Relaxed structures from a DFT study of the 1/2⟨110⟩ 60° dislocation in Ir (Fm-3m)

They can include metastable forms and reference structures, such as a clean host or a free molecule. Learned potentials proposed many of the starting structures, and made any amorphous part.

A clean dipole's atoms and cell (Ir210), relaxed in PBEsol:
210
Lattice="41.223 0 -0.6772 1.1638 26.5667 0.6691 0 0 2.7086" pbc="T T T"
Ir 24.222 0.932 -0.269
Ir 19.383 1.133 -0.288
Ir 41.365 12.191 -0.305
Ir 29.043 0.84 -0.226
Ir 30.641 3.043 -0.161
Ir 25.859 3.088 -0.203
Ir 21.059 3.251 -0.223
Ir 22.735 5.386 -0.163
Ir 38.413 7.619 -0.163
Ir 39.882 9.897 -0.231
Ir 36.773 12.011 -0.176
Ir 38.264 14.288 -0.243
Ir 35.183 16.409 -0.15
Ir 33.88 0.884 -0.119
Ir 35.429 3.117 -0.09
Ir 27.481 5.267 -0.15
Ir 32.214 5.258 -0.122
Ir 36.952 5.36 -0.097
Ir 24.408 7.547 -0.116
Ir 29.077 7.463 -0.114
Ir 33.752 7.493 -0.118
Ir 19.787 7.728 -0.113
Ir 26.006 9.728 -0.078
Ir 30.638 9.677 -0.095
Ir 35.268 9.745 -0.138
Ir 21.399 9.889 -0.065
Ir 32.174 11.909 -0.092
Ir 33.684 14.157 -0.104
Ir 38.71 1.033 -0.022
Ir 40.229 3.276 -0.028
Ir 27.574 11.916 -0.048
Ir 22.98 12.059 -0.022
Ir 29.125 14.116 -0.024
Ir 24.564 14.227 0.016
Ir 20.006 14.449 0.046
Ir 30.66 16.347 -0.022
Ir 32.124 18.614 0.035
Ir 6.324 7.967 0.115
Ir 26.133 16.392 0.053
Ir 21.589 16.616 0.09
Ir 27.663 18.564 0.112
Ir 23.193 18.77 0.143
Ir 25.202 20.928 0.2
Ir 30.331 20.851 0.215
Ir 3.24 10.104 0.287
Ir 26.903 23.043 0.286
Ir 22.036 23.258 0.262
Ir 23.721 25.372 0.331
Ir 1.8 7.821 0.368
Ir 35.259 20.932 0.361
Ir 31.877 23.034 0.363
Ir 28.586 25.209 0.369
Ir 33.465 25.236 0.465
Ir 0.497 5.524 0.619
Ir 36.827 23.113 0.61
Ir 38.34 25.355 0.642
Ir 2.338 1.226 0.738
Ir 41.675 23.304 0.734
Ir 3.844 3.472 0.756
Ir 40.182 21.057 0.759
Ir 7.21 1.353 0.911
Ir 12.091 1.391 1.015
Ir 8.794 3.555 1.016
Ir 5.414 5.651 1
Ir 40.558 14.387 1.029
Ir 38.901 18.753 1.043
Ir 26.632 0.865 1.103
Ir 21.805 1.027 1.074
Ir 16.956 1.241 1.056
Ir 23.463 3.159 1.139
Ir 18.643 3.356 1.126
Ir 13.768 3.566 1.099
Ir 40.728 7.708 1.137
Ir 39.071 12.092 1.119
Ir 37.461 16.476 1.116
Ir 31.459 0.85 1.17
Ir 28.25 3.05 1.168
Ir 33.035 3.065 1.229
Ir 29.847 5.248 1.217
Ir 25.112 5.313 1.197
Ir 34.582 5.299 1.245
Ir 20.345 5.477 1.19
Ir 10.335 5.741 1.17
Ir 15.462 5.683 1.189
Ir 26.74 7.492 1.239
Ir 31.415 7.463 1.241
Ir 36.085 7.547 1.221
Ir 22.088 7.627 1.238
Ir 17.513 7.847 1.248
Ir 32.954 9.698 1.243
Ir 37.578 9.811 1.177
Ir 34.473 11.949 1.227
Ir 35.971 14.21 1.188
Ir 36.295 0.949 1.291
Ir 37.825 3.19 1.294
Ir 39.329 5.437 1.272
Ir 13.049 8.036 1.281
Ir 28.321 9.686 1.269
Ir 23.697 9.797 1.282
Ir 19.113 9.999 1.301
Ir 14.571 10.216 1.341
Ir 29.875 11.895 1.288
Ir 25.273 11.972 1.32
Ir 20.695 12.165 1.345
Ir 31.404 14.126 1.297
Ir 32.918 16.374 1.275
Ir 34.381 18.627 1.294
Ir 41.13 1.126 1.371
Ir 8.583 7.978 1.365
Ir 10.045 10.244 1.419
Ir 16.138 12.385 1.375
Ir 11.577 12.48 1.418
Ir 26.844 14.147 1.353
Ir 22.286 14.335 1.386
Ir 17.72 14.553 1.413
Ir 13.124 14.686 1.44
Ir 28.399 16.344 1.377
Ir 23.864 16.497 1.429
Ir 29.885 18.572 1.437
Ir 1.969 25.548 1.404
Ir 7.018 12.432 1.502
Ir 8.525 14.681 1.486
Ir 19.301 16.724 1.455
Ir 5.429 16.841 1.533
Ir 10.058 16.917 1.487
Ir 14.69 16.877 1.468
Ir 25.438 18.639 1.485
Ir 20.913 18.886 1.503
Ir 6.941 19.095 1.509
Ir 11.616 19.135 1.503
Ir 16.286 19.059 1.506
Ir 3.734 21.223 1.483
Ir 8.473 21.332 1.509
Ir 13.207 21.334 1.537
Ir 5.254 23.468 1.474
Ir 10.043 23.55 1.545
Ir 6.799 25.703 1.498
Ir 4.07 7.931 1.593
Ir 5.52 10.178 1.552
Ir 2.435 12.292 1.646
Ir 3.925 14.572 1.574
Ir 0.817 16.683 1.63
Ir 2.282 18.963 1.559
Ir 27.777 20.866 1.558
Ir 32.801 20.877 1.605
Ir 22.744 21.033 1.553
Ir 17.95 21.223 1.551
Ir 24.461 23.146 1.624
Ir 19.622 23.361 1.611
Ir 14.824 23.516 1.59
Ir 11.637 25.756 1.61
Ir 0.954 9.998 1.731
Ir 29.391 23.007 1.673
Ir 26.154 25.271 1.699
Ir 21.295 25.48 1.676
Ir 16.458 25.677 1.656
Ir 34.34 23.07 1.793
Ir 31.021 25.206 1.758
Ir 35.91 25.275 1.925
Ir 1.413 3.37 2.039
Ir 37.755 20.987 1.993
Ir 39.267 23.21 2.049
Ir 40.771 25.454 2.042
Ir 2.914 5.602 2.065
Ir 4.766 1.311 2.158
Ir 9.654 1.385 2.332
Ir 6.332 3.518 2.287
Ir 41.193 18.87 2.295
Ir 14.522 1.34 2.395
Ir 11.275 3.586 2.418
Ir 39.747 16.579 2.38
Ir 16.216 3.468 2.472
Ir 17.934 5.581 2.545
Ir 7.872 5.712 2.482
Ir 12.871 5.737 2.54
Ir 36.636 18.652 2.523
Ir 15.272 7.975 2.615
Ir 10.826 8.015 2.666
Ir 16.84 10.118 2.672
Ir 12.306 10.254 2.727
Ir 18.416 12.279 2.714
Ir 13.858 12.457 2.748
Ir 7.787 10.216 2.833
Ir 9.298 12.465 2.808
Ir 15.425 14.635 2.78
Ir 10.824 14.7 2.813
Ir 17.001 16.812 2.816
Ir 12.375 16.913 2.83
Ir 1.355 21.145 2.822
Ir 2.856 23.392 2.798
Ir 4.384 25.634 2.799
Ir 4.729 12.374 2.921
Ir 6.225 14.637 2.878
Ir 3.119 16.771 2.929
Ir 7.742 16.891 2.859
Ir 4.608 19.037 2.88
Ir 18.608 18.984 2.86
Ir 9.277 19.129 2.857
Ir 13.953 19.11 2.859
Ir 20.338 21.134 2.908
Ir 6.105 21.288 2.85
Ir 10.84 21.347 2.879
Ir 15.575 21.292 2.9
Ir 7.647 23.524 2.862
Ir 12.434 23.549 2.926
Ir 9.22 25.74 2.919
Ir 1.628 14.488 2.989
Ir 17.219 23.451 2.957
Ir 18.874 25.585 3.022
Ir 14.049 25.737 2.991

A clean dipole's atoms and cell (Ir210), relaxed in PBEsol:
210
Lattice="41.2196 0 -0.6772 1.2199 26.5685 0.7014 0 0 2.7086" pbc="T T T"
Ir 24.551 0.932 -0.278
Ir 41.71 12.2 -0.304
Ir 29.373 0.846 -0.229
Ir 26.191 3.09 -0.209
Ir 30.972 3.051 -0.163
Ir 21.389 3.252 -0.233
Ir 27.815 5.271 -0.153
Ir 23.069 5.387 -0.169
Ir 38.752 7.629 -0.164
Ir 40.225 9.906 -0.231
Ir 37.117 12.021 -0.177
Ir 38.61 14.299 -0.246
Ir 34.209 0.894 -0.119
Ir 35.76 3.128 -0.093
Ir 32.549 5.267 -0.124
Ir 37.286 5.372 -0.101
Ir 24.748 7.549 -0.12
Ir 29.415 7.468 -0.115
Ir 34.09 7.503 -0.12
Ir 20.131 7.731 -0.118
Ir 26.349 9.73 -0.079
Ir 30.979 9.684 -0.096
Ir 35.609 9.755 -0.139
Ir 21.744 9.891 -0.067
Ir 32.516 11.918 -0.092
Ir 34.027 14.165 -0.105
Ir 39.035 1.044 -0.03
Ir 40.557 3.286 -0.037
Ir 27.918 11.92 -0.047
Ir 23.326 12.06 -0.022
Ir 29.469 14.123 -0.023
Ir 24.91 14.227 0.019
Ir 31.004 16.357 -0.022
Ir 32.468 18.621 0.035
Ir 6.674 7.979 0.124
Ir 26.48 16.394 0.056
Ir 21.939 16.617 0.095
Ir 28.004 18.571 0.119
Ir 23.541 18.768 0.15
Ir 25.594 20.929 0.212
Ir 30.721 20.862 0.235
Ir 3.589 10.11 0.291
Ir 27.291 23.042 0.307
Ir 22.414 23.259 0.276
Ir 24.104 25.372 0.349
Ir 2.147 7.826 0.373
Ir 35.643 20.946 0.415
Ir 32.265 23.046 0.394
Ir 28.971 25.215 0.394
Ir 33.852 25.247 0.502
Ir 0.831 5.533 0.609
Ir 2.662 1.231 0.723
Ir 4.169 3.474 0.738
Ir 37.212 23.125 0.651
Ir 38.72 25.368 0.669
Ir 40.554 21.067 0.784
Ir 42.046 23.314 0.753
Ir 7.529 1.358 0.884
Ir 17.281 1.246 1.041
Ir 12.414 1.394 0.997
Ir 9.115 3.559 0.995
Ir 5.734 5.655 0.956
Ir 40.905 14.398 1.03
Ir 39.249 18.771 1.034
Ir 26.961 0.868 1.096
Ir 22.133 1.027 1.062
Ir 23.795 3.159 1.131
Ir 18.971 3.359 1.114
Ir 14.09 3.572 1.084
Ir 41.069 7.717 1.138
Ir 39.415 12.103 1.118
Ir 37.807 16.489 1.113
Ir 31.79 0.859 1.171
Ir 28.581 3.054 1.164
Ir 33.367 3.075 1.228
Ir 25.446 5.315 1.192
Ir 30.182 5.254 1.215
Ir 34.916 5.309 1.243
Ir 20.678 5.479 1.182
Ir 10.658 5.744 1.157
Ir 15.782 5.687 1.179
Ir 27.079 7.495 1.236
Ir 31.753 7.471 1.24
Ir 22.43 7.628 1.234
Ir 36.424 7.558 1.22
Ir 17.861 7.853 1.243
Ir 33.294 9.707 1.242
Ir 37.92 9.821 1.176
Ir 34.816 11.959 1.226
Ir 36.316 14.22 1.186
Ir 36.623 0.96 1.287
Ir 38.155 3.201 1.288
Ir 39.662 5.447 1.265
Ir 13.402 8.039 1.277
Ir 28.663 9.691 1.269
Ir 24.041 9.799 1.28
Ir 19.46 10.003 1.299
Ir 14.921 10.221 1.339
Ir 30.218 11.902 1.289
Ir 25.619 11.974 1.32
Ir 21.043 12.168 1.345
Ir 31.747 14.135 1.297
Ir 33.261 16.382 1.274
Ir 34.726 18.628 1.284
Ir 8.933 7.984 1.367
Ir 10.397 10.248 1.421
Ir 16.488 12.391 1.376
Ir 11.929 12.484 1.419
Ir 27.19 14.15 1.355
Ir 22.634 14.336 1.388
Ir 18.072 14.558 1.416
Ir 13.478 14.691 1.442
Ir 28.744 16.351 1.379
Ir 24.212 16.495 1.433
Ir 30.227 18.588 1.443
Ir 2.348 25.557 1.423
Ir 7.369 12.438 1.505
Ir 8.879 14.687 1.489
Ir 19.654 16.727 1.46
Ir 5.784 16.847 1.537
Ir 10.415 16.923 1.491
Ir 15.046 16.883 1.473
Ir 25.782 18.636 1.493
Ir 21.267 18.888 1.51
Ir 7.302 19.1 1.516
Ir 11.977 19.141 1.509
Ir 16.645 19.065 1.513
Ir 4.102 21.23 1.496
Ir 8.84 21.338 1.517
Ir 13.575 21.34 1.546
Ir 5.626 23.474 1.486
Ir 7.174 25.709 1.509
Ir 4.42 7.937 1.599
Ir 5.87 10.186 1.556
Ir 2.784 12.3 1.649
Ir 4.277 14.58 1.577
Ir 1.169 16.693 1.632
Ir 2.64 18.971 1.564
Ir 28.185 20.87 1.573
Ir 33.185 20.887 1.636
Ir 23.122 21.034 1.564
Ir 18.32 21.229 1.56
Ir 24.842 23.144 1.64
Ir 19.998 23.366 1.623
Ir 15.197 23.522 1.601
Ir 10.414 23.556 1.554
Ir 12.012 25.762 1.62
Ir 1.301 10.006 1.733
Ir 29.784 23.019 1.699
Ir 26.539 25.27 1.721
Ir 21.676 25.483 1.692
Ir 16.836 25.684 1.669
Ir 34.727 23.08 1.835
Ir 31.408 25.217 1.789
Ir 0.234 1.135 2.037
Ir 1.743 3.378 2.028
Ir 3.247 5.611 2.048
Ir 38.137 20.991 2.047
Ir 36.294 25.287 1.96
Ir 5.089 1.314 2.138
Ir 39.641 23.222 2.074
Ir 41.149 25.466 2.065
Ir 9.975 1.388 2.31
Ir 6.651 3.524 2.254
Ir 41.544 18.882 2.296
Ir 19.71 1.135 2.406
Ir 14.845 1.346 2.378
Ir 11.594 3.587 2.4
Ir 40.094 16.592 2.379
Ir 16.543 3.474 2.459
Ir 18.263 5.585 2.536
Ir 8.195 5.716 2.46
Ir 13.185 5.741 2.529
Ir 36.979 18.663 2.516
Ir 15.623 7.982 2.61
Ir 35.528 16.417 2.555
Ir 11.177 8.014 2.663
Ir 17.189 10.125 2.67
Ir 12.656 10.258 2.727
Ir 18.765 12.284 2.714
Ir 14.209 12.463 2.749
Ir 8.138 10.223 2.836
Ir 9.651 12.47 2.81
Ir 20.356 14.452 2.757
Ir 15.778 14.641 2.782
Ir 11.178 14.705 2.816
Ir 17.355 16.817 2.821
Ir 12.731 16.919 2.834
Ir 1.725 21.153 2.838
Ir 3.23 23.399 2.814
Ir 4.761 25.641 2.814
Ir 5.079 12.381 2.925
Ir 6.578 14.644 2.881
Ir 3.473 16.779 2.933
Ir 8.099 16.897 2.863
Ir 4.967 19.044 2.886
Ir 18.966 18.988 2.867
Ir 9.639 19.135 2.863
Ir 14.314 19.117 2.865
Ir 20.71 21.139 2.918
Ir 6.472 21.293 2.86
Ir 15.943 21.298 2.909
Ir 11.207 21.353 2.887
Ir 8.019 23.529 2.872
Ir 12.806 23.555 2.936
Ir 9.594 25.746 2.927
Ir 1.979 14.496 2.992
Ir 17.593 23.457 2.968
Ir 19.253 25.59 3.036
Ir 14.425 25.744 3.004
